Crystal record: Ba2ScAuO4 (P4/mmm)

Ba2ScAuO4 was built from Ba2ScAgO4 (P4/mmm; itself a constructed crystal) by replacing Ag by Au.

Our DFT code relaxed the cell in r2SCAN, with our DFT code's soft PAW datasets, plane waves to 500 eV, Gaussian smearing of 0.02 eV. That geometry also served for the hybrid HSE06 (VASP). A copy was also relaxed with PBEsol (VASP).

Computing times, on virtual CPUs of a shared AMD EPYC server
Method | k-points | One run
r2SCAN (our DFT code) | 6×6×3 | 31 s on 1 CPU
PBEsol (VASP) | 6×6×3 | not given
r2SCAN+D3(BJ)-ATM (our DFT code) | 6×6×3 | 16 s on 1 CPU
SCAN+rVV10 (VASP) | 6×6×3 | not given
r2SCAN0 (VASP) | 4×4×2 | not given
HSE06 (VASP) | 4×4×2 | not given
One run is the wall time to compute the 8-atom cell from scratch, at fixed geometry with those k-points, plus any analysis of its bands, orbitals and charges, which differs between methods.

The crystal is tetragonal (P4/mmm). Its primitive cell in JSON:
{"lattice_angstrom": [[4.1266, 0.0, 0.0], [0.0, 4.1266, 0.0], [0.0, 0.0, 8.3325]], "species": ["O", "O", "O", "O", "Sc", "Au", "Ba", "Ba"], "fractional": [[0.0, 0.5, 0.5], [0.5, 0.0, 0.5], [0.0, 0.0, 0.2393], [0.0, 0.0, 0.7607], [0.0, 0.0, 0.5], [0.0, 0.0, 0.0], [0.5, 0.5, 0.2758], [0.5, 0.5, 0.7242]]}

Band gap (eV): r2SCAN gives 2.22, HSE06 gives 3.07, PBEsol gives 1.85
Formation energy (eV/atom): r2SCAN gives −2.769, PBEsol gives −2.621
Volume per atom (Å³): r2SCAN gives 17.74, PBEsol gives 17.39
Mean static permittivity: r2SCAN gives 18.9, PBEsol gives 21.1
Bulk modulus (GPa): PBEsol gives 97

In r2SCAN the gap is indirect; the valence edge is mainly O p. r2SCAN0 typically makes a semiconductor's gap 0.7 eV too wide. The hybrid r2SCAN0 in the program VASP disagrees on the band gap, giving 3.97 eV.

At 0 K, r2SCAN finds no imaginary vibration at the zone centre.